Relaxed structures from a DFT study of interstitial O near the interface of amorphous SiO2 on amorphous InGaZnO4

They can include metastable forms and reference structures, such as a clean host or a free molecule. Learned potentials proposed many of the starting structures, and made any amorphous part.

A periodic cell (Ga20In20O151Si35Zn20, charge -2), relaxed in r2SCAN:
246
Lattice="11 0 0 0 11 0 0 0 26.3236" pbc="T T T"
O 6.844 4.514 0.016
O 4.725 10.305 0.014
O 7.509 9.873 0.16
Si 9.192 9.971 0.182
O 6.702 1.859 0.406
O 1.462 7.548 0.438
O 9.579 0.474 0.454
O 4.605 3.692 0.538
Zn 0.358 5.839 0.576
Ga 6.247 0.13 0.737
Zn 8.86 2.151 0.719
O 2.191 2.469 0.764
O 9.483 6.257 0.755
O 2.04 10.403 0.753
In 5.256 5.737 0.895
O 6.485 7.38 1.2
O 9.888 8.986 1.281
Ga 0.725 8.919 1.669
Zn 2.917 3.883 2.041
O 1.032 4.777 2.145
O 9.03 3.376 2.196
In 8.31 7.071 2.231
In 2.014 0.961 2.284
O 6.112 10.796 2.514
O 3.271 8.32 2.573
O 4.293 5.295 2.697
Zn 4.879 9.312 2.814
Ga 10.726 3.61 2.892
O 0.842 10.347 3.043
O 0.364 1.938 3.103
O 6 2.806 3.219
O 0.792 7.926 3.324
O 3.512 10.832 3.414
O 3.105 2.546 3.494
Zn 7.88 2.574 3.516
O 9.717 6.287 3.573
O 8.098 8.56 3.736
Ga 5.621 4.502 3.795
O 7.029 5.7 3.805
Zn 0.768 5.976 3.835
Zn 3.789 6.911 3.787
Ga 2.248 9.334 3.807
Zn 7.526 10.336 3.883
In 5.015 1.149 4.04
O 8.592 0.919 4.206
O 5.216 8.156 4.46
In 10.695 0.644 4.615
O 10.625 4.195 4.665
In 10.012 8.114 4.652
O 2.447 6.116 4.929
In 8.713 5.081 5.125
Zn 6.906 7.433 5.085
Ga 2.583 2.269 5.247
O 6.259 10.933 5.308
O 1.618 0.777 5.531
O 4.846 4.626 5.469
O 7.437 3.338 5.567
O 2.563 9.05 5.593
O 10.342 9.868 5.643
O 4.268 1.87 5.925
O 8.594 6.984 6.036
Zn 5.09 9.364 5.993
O 0.2 7.057 6.133
In 7.957 1.291 6.319
Ga 3.226 5.032 6.3
O 10.078 1.792 6.377
O 1.964 3.602 6.429
Zn 10.906 3.569 6.5
Ga 1.919 7.553 6.462
Ga 5.8 3.649 6.753
O 6.25 8.032 7.07
In 2.059 10.544 7.159
O 9.508 4.802 7.344
O 3.063 6.453 7.434
Ga 9.978 6.702 7.504
Zn 10.039 9.912 7.53
O 4.269 10.214 7.531
O 6.221 1.939 7.566
Ga 4.584 1.047 7.658
O 8.136 10.654 7.662
O 6.632 5.001 7.778
O 4.106 3.95 7.92
Ga 7.575 8.915 7.956
O 1.67 8.681 8.149
O 2.821 1.288 8.302
Zn 10.394 1.638 8.378
Ga 2.456 3.085 8.403
Zn 5.731 6.674 8.433
O 9.28 8.241 8.367
O 0.37 10.993 8.419
O 8.568 2.279 8.545
Ga 8.068 4.099 8.569
O 0.598 3.271 8.77
O 0.368 6.242 8.807
Ga 6.964 1.47 9.385
In 2.311 7.01 9.37
O 4.376 7.674 9.519
O 5.166 0.737 9.625
Ga 10.804 4.726 9.633
O 6.856 9.067 9.669
In 4.791 9.657 9.673
Zn 4.914 4.14 9.801
O 6.681 3.307 9.935
Zn 0.961 9.664 9.882
O 8.973 4.939 9.98
O 3.184 3.102 10.242
O 6.276 6.117 10.479
O 3.473 5.621 10.587
O 2.901 10.153 10.713
O 10.364 10.343 10.817
O 7.742 0.712 10.938
In 3.143 1.167 10.863
In 8.439 9.591 10.866
O 1.407 8.061 11.086
Ga 7.937 5.886 11.232
O 0.558 5.006 11.318
Ga 4.763 6.772 11.326
O 9.8 2.568 11.418
Zn 2.392 4.306 11.515
O 8.99 7.334 11.666
Ga 10.582 0.926 11.756
In 7.765 2.767 11.756
O 1.284 1.615 11.916
O 4.745 8.507 12.081
In 0.157 6.932 12.317
O 5.748 2.548 12.368
Zn 10.636 3.855 12.609
O 7.617 4.71 12.623
In 2.691 8.984 12.684
O 7.563 9.464 12.779
O 3.612 1.138 12.982
O 4.55 5.728 13.099
O 9.93 0.09 13.345
Zn 7.89 0.288 13.398
O 2.175 6.892 13.398
Si 5.102 1.555 13.509
O 2.426 4.182 13.458
Ga 5.755 9.223 13.521
O 5.922 0.15 13.637
O 10.257 5.522 13.641
Zn 8.519 7.935 13.554
O 10.418 8.424 13.67
O 1.371 10.215 13.759
In 1.904 2.001 13.943
In 5.941 4.229 13.881
Si 3.09 5.637 13.894
O 8.209 2.122 13.954
O 10.864 2.688 14.148
Si 10.824 9.931 14.1
O 6.65 7.803 14.432
O 4.06 9.246 14.509
O 5.049 2.538 14.77
Si 9.445 2.544 14.933
Si 9.745 5.45 15.167
O 8.646 6.649 15.407
O 9.065 4.026 15.5
O 6.331 5.317 15.527
O 3.374 5.653 15.496
Si 6.993 6.741 15.621
O 10.327 10.056 15.658
O 2.075 1.979 15.941
O 0.007 5.66 16.146
Si 4.031 9.694 16.074
O 9.655 1.555 16.197
O 5.345 10.608 16.289
O 2.711 10.493 16.539
O 7.866 10.729 16.548
Si 9.463 0.01 16.627
Si 3.56 5.118 17.012
Si 2.441 0.995 17.131
O 4.374 3.746 17.066
O 6.644 7.385 17.066
O 4.209 8.449 17.08
Si 6.477 0.182 17.261
O 6.297 1.788 17.389
O 2.065 4.934 17.646
Si 0.542 5.477 17.642
Si 4.942 2.523 17.923
Si 5.239 7.493 17.87
O 3.764 1.418 17.99
O 4.418 6.112 17.972
O 9.941 10.737 18.143
O 1.258 0.955 18.243
O 0.506 6.962 18.302
O 10.561 4.501 18.498
O 6.377 10.556 18.758
Si 10.901 0.678 19.044
O 10.032 2.023 19.304
O 5.688 8.077 19.325
O 5.338 3.066 19.408
O 2.537 8.1 19.611
Si 1.111 7.339 19.737
Si 10.3 3.536 19.771
Si 5.807 9.598 19.918
O 3.074 3.894 20.417
O 4.279 9.944 20.363
O 0.111 8.324 20.544
O 0.227 10.964 20.452
O 1.347 5.971 20.551
O 0.611 3.467 20.699
Si 4.659 3.793 20.663
O 9.084 4.083 20.715
O 5.158 5.325 20.847
Si 3.268 8.803 20.886
Si 1.753 4.51 21.086
O 6.679 9.749 21.26
Si 0.535 9.671 21.36
O 3.988 7.628 21.749
O 2.11 9.544 21.737
O 4.942 2.961 22.017
Si 4.955 6.369 22.066
Si 8.79 3.913 22.303
O 6.444 6.905 22.337
O 7.515 2.957 22.517
O 1.907 4.659 22.674
O 10.745 9.77 22.743
Si 6.69 10.3 22.809
O 6.021 0.776 22.892
O 8.842 7.975 22.893
Si 6.079 2.376 23.005
O 10.117 3.365 23.037
O 8.472 5.353 23.043
Si 7.762 6.832 23.231
O 8.267 10.536 23.151
O 4.332 5.535 23.334
Si 9.37 9.409 23.481
O 6.014 9.275 23.827
Si 2.869 5.047 23.902
O 5.764 2.863 24.512
Si 10.542 3.392 24.619
O 2.274 6.359 24.654
O 2.916 3.699 24.808
O 7.406 6.848 24.808
O 0.717 2.31 24.866
O 2.82 9.084 25.014
O 2.971 0.916 25.114
O 9.643 9.345 25.059
O 10.888 4.887 25.157
O 9.115 3.115 25.376
Si 2.232 2.353 25.474
In 8.645 5.225 25.599
Si 2.683 7.579 25.659
In 6.095 8.396 25.677
Si 3.128 10.456 25.872
Si 5.933 3.171 26.1
O 4.234 7.208 26.082

A periodic cell (Ga20In20O151Si35Zn20), relaxed in r2SCAN:
246
Lattice="11 0 0 0 11 0 0 0 26.3236" pbc="T T T"
Si 9.371 10.096 0.02
O 4.795 10.341 0.071
O 9.854 0.58 0.187
O 7.681 10.015 0.164
O 6.758 1.917 0.355
Zn 0.585 5.872 0.376
Zn 8.863 2.118 0.465
O 4.699 3.8 0.548
O 1.663 7.554 0.49
Ga 6.326 0.19 0.721
O 2.203 2.5 0.681
O 2.148 10.451 0.789
O 9.701 6.089 0.895
In 5.522 5.843 0.954
O 6.824 7.465 1.128
O 10.095 9.136 1.133
Ga 1.033 8.866 1.827
Zn 3.115 3.91 1.882
In 8.829 7.606 1.897
O 9.164 3.204 1.991
O 1.246 4.804 1.97
In 1.974 1.067 2.202
O 6.125 10.835 2.489
Ga 10.82 3.678 2.552
O 4.381 5.479 2.671
Zn 4.663 9.48 2.71
O 2.794 8.548 2.825
O 0.068 7.606 3.017
O 0.809 10.373 3.099
O 6.152 2.928 3.17
O 0.547 2.169 3.329
O 3.577 0.026 3.357
O 3.252 2.625 3.417
Zn 8.074 2.704 3.504
Zn 1.048 6.03 3.604
O 8.265 8.588 3.657
Ga 5.561 4.542 3.819
O 10.312 4.997 3.832
Zn 3.772 7.082 3.751
Zn 7.517 10.359 3.832
In 5.151 1.297 4.008
O 6.986 5.676 4.058
O 8.614 0.931 4.202
Ga 2.287 9.926 4.154
O 5.203 8.324 4.263
In 10.675 0.701 4.647
O 9.734 4.031 4.796
Zn 6.906 7.512 4.821
In 10.044 8.127 4.793
O 2.463 6.217 4.874
Ga 2.584 2.274 5.123
O 6.247 10.935 5.267
O 1.771 0.624 5.374
O 4.724 4.578 5.464
O 7.15 3.107 5.682
O 2.645 9.052 5.696
O 10.637 9.856 5.71
In 8.053 5.028 5.78
O 4.271 1.91 5.928
O 8.614 7.041 5.931
Zn 5.109 9.374 5.991
O 0.22 6.981 6.143
O 1.822 3.603 6.212
Ga 3.104 5.013 6.234
In 7.903 1.234 6.364
O 10.092 1.781 6.408
Zn 10.799 3.607 6.515
Ga 1.911 7.564 6.509
Ga 5.533 3.426 6.751
O 6.223 7.949 6.967
In 1.962 10.503 7.23
O 3.01 6.389 7.424
O 8.181 10.486 7.447
O 9.427 4.823 7.459
O 6.607 4.908 7.639
Ga 10.03 6.673 7.556
Zn 10.043 9.84 7.569
O 4.244 10.134 7.58
Ga 4.474 0.945 7.705
O 6.102 1.773 7.689
O 3.98 3.892 7.926
Ga 7.54 8.822 7.906
O 2.712 1.264 8.188
O 1.591 8.624 8.17
Zn 10.301 1.6 8.435
Zn 5.66 6.621 8.373
O 9.247 8.162 8.356
O 8.459 2.22 8.52
Ga 2.37 3.031 8.463
O 0.309 10.968 8.491
O 0.522 3.26 8.703
Ga 7.919 4.012 8.707
O 0.364 6.169 8.829
In 2.284 6.957 9.398
Ga 6.775 1.451 9.46
O 4.341 7.612 9.497
O 6.832 9.103 9.605
Ga 10.739 4.677 9.661
O 4.977 0.696 9.752
In 4.743 9.593 9.763
Zn 4.783 4.085 9.864
O 6.566 3.299 9.958
O 8.919 4.851 10.04
Zn 0.905 9.63 9.981
O 3.074 3.017 10.259
O 6.283 6.112 10.433
O 3.472 5.542 10.589
O 2.818 10.097 10.757
O 7.639 0.687 10.889
In 8.355 9.615 10.909
O 10.302 10.319 10.879
In 3.123 1.105 11.001
O 1.373 7.987 11.089
O 0.518 4.95 11.325
Ga 7.904 5.848 11.274
Ga 4.771 6.715 11.326
O 9.751 2.486 11.436
Zn 2.341 4.264 11.547
O 8.953 7.301 11.679
In 7.725 2.654 11.846
Ga 10.566 0.875 11.857
O 1.258 1.591 11.985
O 4.755 8.489 12.036
In 0.124 6.894 12.344
O 5.693 2.5 12.374
Zn 10.559 3.817 12.61
O 7.575 4.636 12.625
In 2.683 8.921 12.723
O 7.571 9.467 12.839
O 3.589 1.094 13.077
O 4.563 5.714 13.081
O 9.916 0.042 13.438
O 2.177 6.858 13.392
O 2.45 4.163 13.475
Ga 5.753 9.181 13.523
Si 5.094 1.519 13.553
O 10.212 5.485 13.632
Zn 8.512 7.897 13.569
O 5.921 0.119 13.664
Zn 7.899 0.196 13.737
O 10.408 8.376 13.709
O 1.365 10.154 13.762
In 5.929 4.207 13.927
Si 3.11 5.622 13.901
In 1.892 2.029 14.004
O 8.207 2.093 14.029
O 10.848 2.681 14.15
Si 10.835 9.872 14.159
O 6.636 7.73 14.394
O 4.078 9.194 14.506
O 5.078 2.511 14.805
Si 9.46 2.542 14.988
Si 9.757 5.447 15.184
O 8.652 6.639 15.415
O 3.433 5.651 15.487
O 9.092 4.022 15.551
O 6.352 5.287 15.562
Si 6.998 6.719 15.627
O 10.381 10.012 15.725
O 2.092 2.022 15.983
O 0.054 5.694 16.101
Si 4.058 9.679 16.07
O 9.725 1.538 16.225
O 5.388 10.576 16.27
O 2.748 10.515 16.481
O 7.903 10.752 16.459
Si 9.508 10.996 16.658
Si 3.604 5.12 17.014
O 6.657 7.414 17.043
Si 2.475 0.993 17.132
O 4.397 3.738 17.064
O 4.216 8.453 17.097
Si 6.517 0.177 17.231
O 6.322 1.778 17.373
O 2.103 4.961 17.625
Si 0.589 5.523 17.604
Si 4.972 2.517 17.921
Si 5.266 7.503 17.875
O 3.8 1.404 17.993
O 4.468 6.109 17.973
O 1.284 0.895 18.22
O 9.922 10.753 18.192
O 0.566 7.009 18.257
O 10.599 4.553 18.446
O 6.476 10.537 18.72
Si 10.929 0.703 19.044
O 10.101 2.075 19.258
O 5.742 8.083 19.323
O 5.368 3.072 19.4
O 2.606 8.124 19.571
Si 10.363 3.588 19.719
Si 1.16 7.399 19.693
Si 5.874 9.613 19.892
O 4.346 9.974 20.313
O 3.144 4.027 20.419
O 0.275 0.05 20.473
O 0.172 8.417 20.47
O 0.678 3.543 20.649
Si 4.725 3.845 20.645
O 9.121 4.12 20.634
O 1.358 6.053 20.555
O 5.303 5.351 20.836
Si 3.34 8.829 20.839
Si 1.796 4.598 21.074
O 6.724 9.788 21.248
Si 0.622 9.731 21.32
O 4.058 7.651 21.71
O 2.193 9.58 21.695
O 4.975 3.001 22.003
Si 5.039 6.406 22.033
Si 8.84 3.956 22.217
O 6.496 6.976 22.383
O 7.562 3.015 22.474
O 1.951 4.742 22.674
O 10.853 9.803 22.719
O 8.916 8.024 22.758
Si 6.772 10.369 22.777
O 6.095 0.836 22.896
O 10.189 3.408 22.919
Si 6.132 2.438 22.974
O 8.555 5.397 22.954
O 8.361 10.596 23.074
Si 7.879 6.867 23.164
O 4.413 5.563 23.297
Si 9.444 9.441 23.367
O 6.123 9.366 23.844
Si 2.971 5.058 23.875
O 5.821 2.946 24.487
Si 10.608 3.453 24.487
O 0.776 2.369 24.76
O 3.019 3.687 24.753
O 2.451 6.336 24.753
O 7.627 6.91 24.776
O 10.957 4.952 25.049
O 2.934 9.1 25.042
O 9.666 9.309 24.954
O 3.025 0.92 25.083
O 9.17 3.21 25.238
Si 2.278 2.364 25.384
In 8.765 5.285 25.608
In 6.308 8.456 25.637
Si 2.872 7.599 25.693
Si 3.211 10.49 25.875
Si 5.997 3.249 26.065
O 4.424 7.308 26.18
O 6.944 4.57 26.312

A periodic cell (Ga20In20O151Si35Zn20), relaxed in r2SCAN:
246
Lattice="11 0 0 0 11 0 0 0 26.3236" pbc="T T T"
Si 9.336 10.084 0.132
O 4.771 10.312 0.054
O 7.643 9.951 0.207
O 6.746 1.898 0.388
O 1.59 7.529 0.378
O 9.762 0.565 0.451
Zn 8.852 2.173 0.611
O 4.67 3.752 0.563
Zn 0.439 5.866 0.637
Ga 6.306 0.167 0.731
O 2.209 2.518 0.742
O 2.085 10.437 0.747
In 5.394 5.796 0.893
O 9.527 6.165 0.862
O 6.579 7.502 1.175
O 10.043 9.058 1.207
Ga 1.059 8.901 1.669
In 8.566 7.615 1.914
Zn 2.964 3.922 2.008
In 1.925 1.035 2.217
O 9.005 3.276 2.183
O 1.02 4.729 2.22
O 6.07 10.82 2.495
O 4.298 5.416 2.663
O 2.867 8.512 2.704
Zn 4.701 9.386 2.704
Ga 10.658 3.603 2.862
O 0.63 7.475 2.957
O 0.793 10.271 3.087
O 5.997 2.861 3.173
O 0.407 1.996 3.277
O 10.233 7.068 3.284
O 3.521 10.965 3.315
Zn 7.854 2.494 3.49
O 3.117 2.583 3.473
Zn 3.634 7.009 3.713
O 8.055 8.581 3.736
Ga 5.55 4.533 3.785
O 7.023 5.634 3.927
Zn 7.386 10.336 3.905
In 5.023 1.236 4.021
Zn 0.794 5.756 4.087
Ga 2.284 9.787 4.075
O 8.57 0.845 4.253
O 5.108 8.223 4.298
O 10.352 4.413 4.568
In 10.664 0.617 4.66
Zn 6.772 7.383 4.912
O 2.452 6.144 4.962
In 9.788 8.227 4.954
Ga 2.562 2.245 5.208
O 6.134 10.924 5.301
O 1.749 0.606 5.399
In 8.403 4.93 5.396
O 4.784 4.603 5.461
O 7.289 3.144 5.596
O 2.622 9.012 5.668
O 10.636 9.844 5.781
O 4.269 1.93 5.937
O 8.509 6.93 5.966
Zn 5.023 9.323 5.982
O 0.165 6.977 6.087
O 1.87 3.593 6.309
Ga 3.19 5.003 6.323
In 7.931 1.239 6.384
O 10.112 1.815 6.353
Zn 10.863 3.605 6.41
Ga 1.874 7.533 6.498
Ga 5.64 3.5 6.737
O 6.183 7.947 6.979
In 1.982 10.495 7.222
O 9.443 4.75 7.317
O 8.195 10.447 7.399
O 3.014 6.422 7.456
Ga 10.005 6.596 7.538
O 6.136 1.82 7.636
O 4.22 10.149 7.57
Ga 4.501 0.967 7.668
O 6.586 4.9 7.678
Zn 10.059 9.826 7.674
O 4.005 3.923 7.912
Ga 7.524 8.804 7.898
O 1.547 8.621 8.149
O 2.739 1.274 8.195
O 9.234 8.116 8.303
Zn 10.35 1.641 8.391
Ga 2.39 3.044 8.448
Zn 5.654 6.598 8.377
O 8.483 2.207 8.48
O 0.334 10.995 8.488
Ga 7.957 4.021 8.617
O 0.547 3.242 8.755
O 0.366 6.136 8.789
Ga 6.802 1.47 9.438
In 2.276 6.978 9.399
O 4.346 7.632 9.504
O 6.846 9.109 9.601
O 5.018 0.71 9.698
Ga 10.768 4.662 9.68
In 4.755 9.61 9.738
Zn 4.835 4.116 9.844
O 6.617 3.301 9.945
O 8.935 4.904 9.941
Zn 0.926 9.661 9.988
O 3.122 3.042 10.246
O 6.267 6.102 10.433
O 3.466 5.566 10.583
O 2.834 10.118 10.738
O 7.66 0.697 10.874
In 8.355 9.628 10.919
O 10.301 10.337 10.854
In 3.131 1.128 10.964
O 1.371 8.01 11.084
Ga 7.912 5.845 11.228
O 0.528 4.972 11.336
Ga 4.763 6.735 11.323
O 9.762 2.527 11.419
Zn 2.36 4.272 11.534
O 8.95 7.301 11.666
Ga 10.564 0.902 11.825
In 7.732 2.665 11.826
O 1.262 1.606 11.96
O 4.752 8.505 12.042
In 0.129 6.91 12.347
O 5.701 2.508 12.358
Zn 10.568 3.839 12.624
O 7.597 4.648 12.598
In 2.687 8.938 12.722
O 7.568 9.474 12.843
O 3.591 1.103 13.047
O 4.556 5.722 13.079
O 9.912 0.063 13.406
O 2.176 6.87 13.388
Si 5.092 1.532 13.536
O 2.441 4.171 13.465
Ga 5.744 9.195 13.53
O 10.227 5.505 13.649
Zn 8.501 7.89 13.558
O 5.917 0.131 13.661
Zn 7.896 0.209 13.726
O 10.397 8.398 13.689
O 1.359 10.174 13.746
In 5.936 4.217 13.898
Si 3.103 5.628 13.897
In 1.893 2.027 13.986
O 8.203 2.105 14.015
O 10.846 2.684 14.149
Si 10.825 9.895 14.135
O 6.62 7.739 14.39
O 4.061 9.208 14.508
O 5.066 2.53 14.782
Si 9.453 2.551 14.98
Si 9.746 5.459 15.192
O 8.638 6.652 15.406
O 9.079 4.031 15.539
O 6.347 5.287 15.542
O 3.411 5.652 15.486
Si 6.982 6.724 15.618
O 10.368 10.034 15.7
O 2.091 2.021 15.968
O 0.022 5.698 16.139
Si 4.037 9.684 16.076
O 9.703 1.551 16.221
O 5.374 10.572 16.268
O 2.731 10.521 16.497
O 7.892 10.748 16.457
Si 9.496 0.005 16.648
Si 3.583 5.115 17.012
O 6.632 7.409 17.036
Si 2.461 1.006 17.134
O 4.389 3.74 17.058
O 4.194 8.454 17.098
Si 6.506 0.173 17.227
O 6.311 1.774 17.354
O 2.083 4.942 17.625
Si 0.569 5.506 17.635
Si 4.969 2.519 17.912
Si 5.244 7.5 17.872
O 3.788 1.414 17.994
O 4.442 6.109 17.97
O 1.261 0.937 18.219
O 9.919 10.753 18.177
O 0.558 6.988 18.299
O 10.584 4.531 18.483
O 6.458 10.538 18.718
Si 10.914 0.699 19.048
O 10.06 2.054 19.3
O 5.728 8.08 19.317
O 5.396 3.073 19.384
O 2.603 8.102 19.607
Si 1.165 7.363 19.735
Si 10.349 3.566 19.759
Si 5.87 9.606 19.892
O 4.346 9.965 20.335
O 3.154 3.973 20.371
O 0.275 0.006 20.454
O 0.176 8.367 20.531
Si 4.736 3.838 20.626
O 1.377 6.001 20.568
O 0.683 3.484 20.655
O 9.148 4.129 20.716
O 5.276 5.359 20.816
Si 3.34 8.821 20.867
Si 1.816 4.533 21.054
O 6.743 9.772 21.236
Si 0.616 9.71 21.341
O 4.068 7.651 21.741
O 2.19 9.576 21.717
O 5.003 3.014 21.992
Si 5.045 6.395 22.035
Si 8.861 3.97 22.301
O 6.517 6.952 22.361
O 7.578 3.032 22.546
O 1.992 4.632 22.648
O 10.843 9.818 22.735
O 6.095 0.833 22.847
Si 6.768 10.363 22.765
O 8.92 8.037 22.87
Si 6.134 2.431 22.981
O 10.204 3.439 23.022
O 8.559 5.41 23.063
O 8.346 10.6 23.102
Si 7.854 6.89 23.223
O 4.432 5.534 23.294
Si 9.45 9.476 23.432
Si 2.967 5.052 23.848
O 6.094 9.368 23.822
O 5.785 2.88 24.503
Si 10.62 3.447 24.599
O 2.386 6.39 24.57
O 0.783 2.35 24.835
O 2.999 3.734 24.808
O 7.532 6.931 24.819
O 2.897 9.119 25
O 9.715 9.433 25.017
O 3.039 0.952 25.13
O 10.965 4.926 25.197
O 9.177 3.168 25.333
Si 2.29 2.397 25.444
In 8.724 5.27 25.581
Si 2.79 7.585 25.582
In 6.179 8.458 25.627
Si 3.189 10.487 25.856
Si 5.969 3.217 26.075
O 4.33 7.252 26.078
O 6.899 4.558 26.287

A periodic cell (Ga20In20O151Si35Zn20, charge +1, net moment 1 μB), relaxed in r2SCAN:
246
Lattice="11 0 0 0 11 0 0 0 26.3236" pbc="T T T"
O 6.938 4.517 0.032
Si 9.349 10.038 0.079
O 7.652 9.867 0.232
O 9.783 0.512 0.401
O 6.768 1.836 0.389
O 4.69 3.696 0.54
Zn 0.666 5.642 0.498
O 1.566 7.444 0.492
Zn 8.88 2.113 0.638
Ga 6.302 0.11 0.746
O 2.199 2.505 0.731
O 9.68 6.082 0.84
O 2.143 10.422 0.787
In 5.346 5.732 0.886
O 6.481 7.479 1.096
O 9.971 8.971 1.172
In 8.28 7.969 1.88
Ga 0.995 8.663 1.935
Zn 2.984 3.858 2.039
O 9.255 6.029 2.136
In 1.901 0.979 2.192
O 9.033 3.24 2.178
O 1.049 4.703 2.181
O 6.085 10.733 2.5
O 4.292 5.367 2.66
O 2.759 8.441 2.828
Zn 4.648 9.358 2.769
Ga 10.68 3.587 2.894
O 0.08 7.462 3.13
O 0.76 10.214 3.109
O 5.988 2.835 3.159
O 0.401 1.958 3.269
O 3.52 10.923 3.309
O 3.104 2.519 3.473
Zn 7.849 2.504 3.507
Ga 5.557 4.504 3.803
Zn 3.679 6.966 3.766
O 8.141 8.64 3.788
In 5.01 1.216 4.029
O 6.996 5.631 3.955
Zn 0.797 5.862 3.992
Zn 7.371 10.357 4.013
Ga 2.255 9.85 4.168
O 8.556 0.866 4.288
O 5.153 8.173 4.278
O 10.385 4.48 4.534
In 10.648 0.604 4.685
In 9.98 8.156 4.777
O 2.446 6.103 4.939
Zn 6.825 7.381 4.977
Ga 2.563 2.212 5.224
O 6.057 10.882 5.313
O 1.768 0.547 5.387
In 8.412 4.933 5.394
O 4.768 4.571 5.46
O 7.295 3.15 5.573
O 2.696 8.997 5.702
O 10.65 9.808 5.743
O 8.621 6.949 5.846
O 4.267 1.908 5.939
Zn 4.986 9.282 6.002
O 0.216 6.966 6.086
O 10.152 1.847 6.348
O 1.872 3.569 6.3
Ga 3.175 4.982 6.319
In 7.98 1.299 6.434
Zn 10.885 3.65 6.414
Ga 1.905 7.531 6.525
Ga 5.637 3.51 6.758
O 6.225 7.935 6.96
O 9.452 4.772 7.299
In 2.011 10.482 7.269
O 8.213 10.468 7.367
O 3.044 6.408 7.45
Ga 10.025 6.617 7.51
O 6.148 1.831 7.633
Zn 10.073 9.8 7.617
O 4.237 10.14 7.608
Ga 4.518 0.96 7.679
O 6.61 4.915 7.655
O 4.012 3.915 7.916
Ga 7.534 8.84 7.891
O 2.745 1.276 8.182
O 1.558 8.608 8.155
O 9.229 8.114 8.274
Zn 10.377 1.645 8.407
Zn 5.678 6.608 8.395
O 8.505 2.229 8.472
Ga 2.401 3.04 8.468
O 0.326 10.978 8.472
Ga 7.965 4.041 8.625
O 0.557 3.254 8.752
O 0.384 6.142 8.768
Ga 6.797 1.489 9.45
In 2.293 6.973 9.408
O 4.357 7.641 9.501
O 6.861 9.139 9.591
O 5.021 0.728 9.701
Ga 10.781 4.681 9.677
In 4.768 9.618 9.776
O 6.626 3.321 9.937
Zn 4.838 4.118 9.864
O 8.949 4.926 9.934
Zn 0.92 9.665 10.005
O 3.128 3.044 10.254
O 6.285 6.123 10.425
O 3.487 5.566 10.585
O 2.837 10.131 10.744
O 7.669 0.716 10.867
In 8.365 9.65 10.928
O 10.309 10.364 10.86
In 3.139 1.137 10.994
O 1.382 8.016 11.08
Ga 7.929 5.865 11.227
O 0.542 4.991 11.331
Ga 4.779 6.744 11.328
O 9.77 2.543 11.415
Zn 2.367 4.281 11.54
O 8.961 7.325 11.661
Ga 10.575 0.923 11.841
In 7.742 2.672 11.84
O 1.272 1.63 11.971
O 4.769 8.525 12.032
O 5.705 2.523 12.352
In 0.138 6.927 12.35
Zn 10.574 3.857 12.619
O 7.605 4.663 12.59
In 2.697 8.949 12.73
O 7.581 9.495 12.849
O 3.6 1.121 13.067
O 4.571 5.742 13.077
O 9.92 0.08 13.416
O 2.189 6.885 13.387
Si 5.106 1.551 13.542
O 2.458 4.187 13.467
Ga 5.758 9.213 13.53
O 10.226 5.521 13.638
Zn 8.512 7.908 13.558
O 5.929 0.15 13.66
O 10.408 8.413 13.69
O 1.369 10.189 13.742
Zn 7.907 0.22 13.766
In 5.953 4.237 13.902
Si 3.118 5.644 13.897
In 1.902 2.054 13.999
O 8.214 2.124 14.018
O 10.856 2.706 14.145
Si 10.837 9.909 14.137
O 6.631 7.755 14.388
O 4.072 9.222 14.503
O 5.092 2.55 14.786
Si 9.465 2.573 14.981
Si 9.757 5.479 15.186
O 8.651 6.673 15.408
O 9.093 4.053 15.543
O 6.361 5.306 15.546
O 3.429 5.663 15.486
Si 6.995 6.744 15.619
O 10.383 10.048 15.704
O 2.099 2.045 15.98
O 0.045 5.721 16.117
Si 4.044 9.702 16.07
O 9.72 1.57 16.219
O 5.378 10.595 16.26
O 7.899 10.777 16.425
O 2.737 10.538 16.491
Si 9.504 0.024 16.639
Si 3.597 5.124 17.009
O 6.642 7.429 17.036
Si 2.466 1.019 17.137
O 4.407 3.752 17.069
O 4.204 8.473 17.095
Si 6.516 0.19 17.213
O 6.32 1.787 17.371
O 2.096 4.947 17.62
Si 0.588 5.527 17.613
Si 4.973 2.527 17.924
Si 5.25 7.513 17.865
O 3.792 1.424 18.003
O 4.448 6.123 17.969
O 1.264 0.942 18.22
O 9.908 10.774 18.174
O 0.59 7.006 18.281
O 10.587 4.566 18.462
O 6.485 10.535 18.696
Si 10.908 0.72 19.037
O 10.06 2.083 19.279
O 5.728 8.085 19.318
O 5.386 3.077 19.406
O 2.628 8.132 19.595
Si 10.344 3.596 19.726
Si 1.192 7.388 19.713
Si 5.887 9.614 19.871
O 4.374 9.993 20.334
O 3.133 3.959 20.406
O 0.254 0.04 20.455
O 0.196 8.392 20.501
Si 4.717 3.837 20.643
O 1.408 6.035 20.568
O 0.655 3.527 20.656
O 9.133 4.157 20.685
O 5.239 5.364 20.841
Si 3.353 8.859 20.854
Si 1.799 4.558 21.058
O 6.771 9.774 21.213
Si 0.624 9.735 21.313
O 4.067 7.69 21.749
O 2.198 9.619 21.693
O 4.989 3.024 22.02
Si 5.009 6.413 22.044
Si 8.848 3.95 22.255
O 6.493 6.928 22.4
O 7.574 3.009 22.502
O 1.943 4.656 22.664
O 10.848 9.807 22.712
Si 6.774 10.357 22.736
O 6.092 0.821 22.849
O 8.916 8.015 22.832
Si 6.137 2.419 22.97
O 10.178 3.403 22.994
O 8.542 5.377 23.074
O 8.347 10.586 23.104
Si 7.852 6.882 23.213
O 4.373 5.585 23.322
Si 9.455 9.456 23.392
O 6.095 9.34 23.774
Si 2.929 5.047 23.861
O 5.852 2.888 24.503
Si 10.591 3.375 24.561
O 2.299 6.323 24.675
O 0.787 2.335 24.821
O 2.993 3.712 24.798
O 7.574 6.917 24.831
O 2.847 9.071 25.046
O 9.721 9.378 24.979
O 3.042 0.923 25.119
O 10.869 4.894 25.164
O 9.162 3.089 25.317
Si 2.299 2.365 25.436
In 8.666 5.178 25.453
Si 2.735 7.552 25.647
In 6.071 8.44 25.561
Si 3.18 10.462 25.871
Si 6.007 3.166 26.086
O 4.285 7.199 26.083
O 4.795 10.263 26.318
